Relaxed structures: Fm-3m ZrO2(110) on Fd-3m Ca2Ta2O7(110)

4 cells of ZrO2(110) on 1 of Ca2Ta2O7(110), with [1-10] along [1-10]; the film is strained by +2.5% and +2.5% in the plane and −1.8% along its normal. The learned potential PET-MAD placed the film on the substrate, for up to three pairs of terminations. DFT then relaxed up to 6 Å on each side of the interface, with the rest of the substrate held and the rest of the film rigid, and the same atoms of each slab alone.

The interface (20 Ca, 158 O, 20 Ta and 44 Zr atoms), relaxed in r2SCAN+rVV10:
242
Lattice="7.3624 0 0 0 10.412 0 0 0 51.84" pbc="T T F"
O 1.496 2.85 6.808
O 5.858 2.854 6.811
Ta 7.36 3.796 7.306
Ca 3.674 3.957 7.316
O 1.374 5.404 7.565
O 5.997 5.409 7.564
O 3.683 6.171 8.724
Ca 1.878 1.303 8.929
Ca 5.479 1.301 8.931
O 0.001 7.269 9.033
O 3.678 2.781 9.074
O 7.361 3.283 9.107
Ta 1.757 6.418 9.119
Ta 5.605 6.418 9.12
O 3.68 10.106 9.064
O 7.361 0.306 9.259
O 2.258 7.916 10.275
O 5.108 7.92 10.276
O 1.47 5.216 10.504
O 5.891 5.217 10.505
Ta 3.681 9.238 10.682
Ca 0 9.182 10.814
Ta 0 3.818 10.98
Ca 3.681 3.782 11.037
O 2.255 0.044 11.342
O 5.104 0.046 11.344
O 1.455 2.666 11.326
O 5.905 2.667 11.325
O 0 0.595 12.738
Ta 1.841 1.302 12.738
Ta 5.522 1.302 12.738
O 3.681 2.008 12.738
O 0 4.611 12.738
O 3.681 5.206 12.738
Ca 1.841 6.508 12.738
Ca 5.522 6.508 12.738
O 0 7.809 12.738
O 3.681 8.404 12.738
O 2.261 0 14.158
O 5.101 0 14.158
O 1.42 2.603 14.158
O 5.943 2.603 14.158
Ta 0 3.905 14.579
Ca 3.681 3.905 14.579
Ca 0 9.111 14.579
Ta 3.681 9.111 14.579
O 1.42 5.206 14.999
O 5.943 5.206 14.999
O 2.261 7.809 14.999
O 5.101 7.809 14.999
O 0 0 16.419
Ca 1.841 1.302 16.419
Ca 5.522 1.302 16.419
O 3.681 2.603 16.419
O 0 3.198 16.419
O 3.681 5.801 16.419
Ta 1.841 6.508 16.419
Ta 5.522 6.508 16.419
O 0 7.214 16.419
O 3.681 9.817 16.419
O 1.42 5.206 17.839
O 5.943 5.206 17.839
O 2.261 7.809 17.839
O 5.101 7.809 17.839
Ta 0 3.905 18.26
Ca 3.681 3.905 18.26
Ca 0 9.111 18.26
Ta 3.681 9.111 18.26
O 2.261 0 18.68
O 5.101 0 18.68
O 1.42 2.603 18.68
O 5.943 2.603 18.68
O 3.681 5.281 19.996
Ca 1.865 6.59 20.008
Ca 5.495 6.591 20.01
O 0.001 0.631 20.053
Ta 1.845 1.279 20.067
Ta 5.517 1.279 20.07
O 3.682 2.033 20.088
O 7.358 4.575 20.111
O -0.001 7.847 20.131
O 3.68 8.439 20.116
O 2.243 0.002 21.469
O 1.413 2.605 21.534
O 5.953 2.6 21.535
O 5.125 10.409 21.471
Ca 3.682 3.962 21.791
Ta 7.362 3.828 21.924
Ca 0.001 9.151 22.059
Ta 3.681 9.25 22.133
O 1.444 5.23 22.206
O 5.907 5.221 22.218
O 5.097 7.937 22.614
O 2.252 7.952 22.621
O 0.011 0.364 23.495
O 3.672 5.793 23.493
Ca 1.958 1.283 23.571
Ca 5.423 1.275 23.594
O 3.694 2.745 23.582
Ta 1.809 6.401 23.618
Ta 5.541 6.397 23.624
O 7.352 7.082 23.735
O 3.685 10.109 23.739
O 0.003 3.689 23.91
Ca 3.692 3.87 25.427
O 1.861 5.855 25.428
O 5.446 5.852 25.444
O 1.676 2.341 25.659
O 5.714 2.335 25.692
Ta 0.001 3.22 25.814
O 0.031 4.594 27.087
O 3.569 7.56 27.314
O 6.866 10 27.282
O 3.634 10.314 27.326
O 3.727 2.414 27.388
Zr 5.481 1.086 27.544
Zr 2.062 1.317 27.518
O 3.615 5.036 27.478
Zr 1.813 6.414 27.47
Zr 5.327 6.448 27.468
O 7.271 7.259 27.476
O 0.039 2.109 27.563
Zr 7.229 8.943 28.93
Zr 3.563 9.005 28.949
O 1.672 0.029 29.046
Zr 3.743 3.762 29.067
O 1.605 5.245 29.119
O 5.615 5.204 29.078
O 1.774 7.881 29.126
O 5.365 7.855 29.125
O 5.502 2.615 29.156
O 1.906 2.676 29.153
Zr 0.003 3.704 29.174
O 5.35 10.404 29.26
Zr 1.821 1.036 30.945
O 3.646 2.107 30.947
O 7.334 2.195 30.854
O 3.634 4.784 30.855
O 7.279 4.782 30.929
Zr 5.442 6.333 30.94
Zr 1.747 6.352 30.935
O 7.271 7.359 30.912
O 3.458 9.931 30.87
O 7.299 9.999 30.885
Zr 5.519 1.113 30.973
O 3.601 7.32 30.951
O 1.765 2.451 32.676
O 5.446 2.451 32.676
Zr 3.606 3.742 32.676
Zr 7.287 3.742 32.676
O 1.765 5.032 32.675
O 5.446 5.032 32.675
O 1.765 7.657 32.676
O 5.446 7.657 32.676
Zr 3.606 8.948 32.676
Zr 7.287 8.948 32.676
O 1.765 10.238 32.675
O 5.446 10.238 32.675
Zr 1.765 1.139 34.44
Zr 5.446 1.139 34.44
O 3.606 2.429 34.44
O 7.287 2.429 34.44
O 3.605 5.054 34.441
O 7.286 5.054 34.441
Zr 1.765 6.345 34.44
Zr 5.446 6.345 34.44
O 3.606 7.635 34.44
O 7.287 7.635 34.44
O 3.605 10.26 34.441
O 7.286 10.26 34.441
O 1.765 2.451 36.205
O 5.446 2.451 36.205
Zr 3.606 3.742 36.205
Zr 7.287 3.742 36.205
O 1.765 5.032 36.205
O 5.446 5.032 36.205
O 1.765 7.657 36.205
O 5.446 7.657 36.205
Zr 3.606 8.948 36.205
Zr 7.287 8.948 36.205
O 1.765 10.238 36.205
O 5.446 10.238 36.205
Zr 1.765 1.139 37.97
Zr 5.446 1.139 37.97
O 3.606 2.429 37.969
O 7.287 2.429 37.969
O 3.605 5.054 37.97
O 7.286 5.054 37.97
Zr 1.765 6.345 37.97
Zr 5.446 6.345 37.97
O 3.606 7.635 37.969
O 7.287 7.635 37.969
O 3.605 10.26 37.97
O 7.286 10.26 37.97
O 1.765 2.451 39.735
O 5.446 2.451 39.735
Zr 3.606 3.742 39.734
Zr 7.287 3.742 39.734
O 1.765 5.032 39.734
O 5.446 5.032 39.734
O 1.765 7.657 39.735
O 5.446 7.657 39.735
Zr 3.606 8.948 39.734
Zr 7.287 8.948 39.734
O 1.765 10.238 39.734
O 5.446 10.238 39.734
Zr 1.765 1.139 41.407
Zr 5.446 1.139 41.407
Zr 1.765 6.345 41.407
Zr 5.446 6.345 41.407
O 3.607 2.422 41.486
O 7.288 2.422 41.486
O 3.607 5.061 41.486
O 7.288 5.061 41.486
O 3.607 7.629 41.486
O 7.288 7.629 41.486
O 3.607 10.268 41.486
O 7.288 10.268 41.486
O 1.766 2.457 43.247
O 5.447 2.457 43.247
O 1.767 5.016 43.248
O 5.448 5.016 43.248
O 1.766 7.663 43.247
O 5.447 7.663 43.247
O 1.767 10.222 43.248
O 5.448 10.222 43.248
Zr 3.608 3.743 43.44
Zr 7.289 3.743 43.44
Zr 3.608 8.949 43.44
Zr 7.289 8.949 43.44
Zr 1.765 1.139 44.772
Zr 5.447 1.139 44.772
Zr 1.765 6.345 44.772
Zr 5.447 6.345 44.772
O 3.606 2.377 45.034
O 7.288 2.377 45.034
O 3.606 5.124 45.032
O 7.287 5.124 45.032
O 3.606 7.583 45.034
O 7.288 7.583 45.034
O 3.606 10.33 45.032
O 7.287 10.33 45.032

The strained slab of Fm-3m ZrO2(110) alone (88 O and 44 Zr atoms), relaxed in r2SCAN+rVV10:
132
Lattice="7.3624 0 0 0 10.412 0 0 0 32" pbc="T T F"
O 3.605 4.812 7.109
O 7.27 4.811 7.109
O 3.601 10.018 7.109
O 7.272 10.018 7.109
O 3.588 2.047 7.156
O 7.284 2.047 7.156
O 3.583 7.252 7.156
O 7.287 7.253 7.156
Zr 1.755 0.732 7.434
Zr 5.436 0.722 7.434
Zr 1.755 5.941 7.434
Zr 5.437 5.925 7.434
Zr 3.596 3.39 8.664
Zr 7.279 3.39 8.664
Zr 3.595 8.596 8.663
Zr 7.278 8.596 8.664
O 5.436 2.032 8.948
O 1.757 4.576 8.923
O 5.438 4.575 8.935
O 5.435 7.238 8.946
O 1.756 9.782 8.926
O 5.437 9.781 8.933
O 1.755 2.033 8.954
O 1.754 7.239 8.956
O 3.594 2.783 10.715
O 7.272 2.782 10.715
O 3.593 7.989 10.715
O 7.27 7.988 10.715
O 3.6 0.224 10.87
O 7.282 0.224 10.87
Zr 1.764 1.18 10.895
Zr 5.445 1.18 10.893
O 3.6 5.43 10.87
O 7.283 5.43 10.87
Zr 1.766 6.386 10.895
Zr 5.447 6.386 10.892
O 1.757 2.457 12.551
O 5.439 2.457 12.551
Zr 3.598 3.748 12.551
Zr 7.279 3.748 12.551
O 1.758 5.038 12.551
O 5.439 5.038 12.551
O 1.757 7.662 12.551
O 5.439 7.662 12.551
Zr 3.598 8.954 12.551
Zr 7.279 8.954 12.551
O 1.758 10.244 12.551
O 5.439 10.244 12.551
Zr 1.758 1.145 14.316
Zr 5.439 1.145 14.316
O 3.598 2.434 14.315
O 7.279 2.434 14.315
O 3.598 5.06 14.316
O 7.279 5.06 14.316
Zr 1.758 6.351 14.316
Zr 5.439 6.351 14.316
O 3.598 7.641 14.315
O 7.279 7.641 14.315
O 3.598 10.266 14.316
O 7.279 10.266 14.316
O 1.757 2.457 16.081
O 5.439 2.457 16.081
Zr 3.598 3.748 16.081
Zr 7.279 3.748 16.081
O 1.758 5.038 16.08
O 5.439 5.038 16.08
O 1.757 7.662 16.081
O 5.439 7.662 16.081
Zr 3.598 8.954 16.081
Zr 7.279 8.954 16.081
O 1.758 10.244 16.08
O 5.439 10.244 16.08
Zr 1.758 1.145 17.845
Zr 5.439 1.145 17.845
O 3.598 2.434 17.845
O 7.279 2.434 17.845
O 3.598 5.06 17.846
O 7.279 5.06 17.846
Zr 1.758 6.351 17.845
Zr 5.439 6.351 17.845
O 3.598 7.641 17.845
O 7.279 7.641 17.845
O 3.598 10.266 17.846
O 7.279 10.266 17.846
O 1.757 2.457 19.61
O 5.439 2.457 19.61
Zr 3.598 3.748 19.61
Zr 7.279 3.748 19.61
O 1.758 5.038 19.61
O 5.439 5.038 19.61
O 1.757 7.662 19.61
O 5.439 7.662 19.61
Zr 3.598 8.954 19.61
Zr 7.279 8.954 19.61
O 1.758 10.244 19.61
O 5.439 10.244 19.61
Zr 1.757 1.144 21.282
Zr 5.439 1.144 21.282
Zr 1.757 6.35 21.282
Zr 5.439 6.35 21.282
O 3.6 2.428 21.361
O 7.281 2.428 21.361
O 3.599 5.067 21.362
O 7.281 5.067 21.362
O 3.6 7.634 21.361
O 7.281 7.634 21.361
O 3.599 10.273 21.362
O 7.281 10.273 21.362
O 1.759 2.463 23.122
O 5.44 2.463 23.122
O 1.76 5.021 23.124
O 5.441 5.021 23.124
O 1.759 7.669 23.122
O 5.44 7.669 23.122
O 1.76 10.227 23.124
O 5.441 10.227 23.124
Zr 3.601 3.748 23.315
Zr 7.282 3.748 23.315
Zr 3.601 8.954 23.315
Zr 7.282 8.954 23.315
Zr 1.758 1.145 24.647
Zr 5.439 1.145 24.647
Zr 1.758 6.351 24.647
Zr 5.439 6.351 24.647
O 3.599 2.382 24.909
O 7.28 2.382 24.909
O 3.599 5.129 24.907
O 7.28 5.129 24.907
O 3.599 7.588 24.909
O 7.28 7.588 24.909
O 3.599 10.335 24.907
O 7.28 10.335 24.907
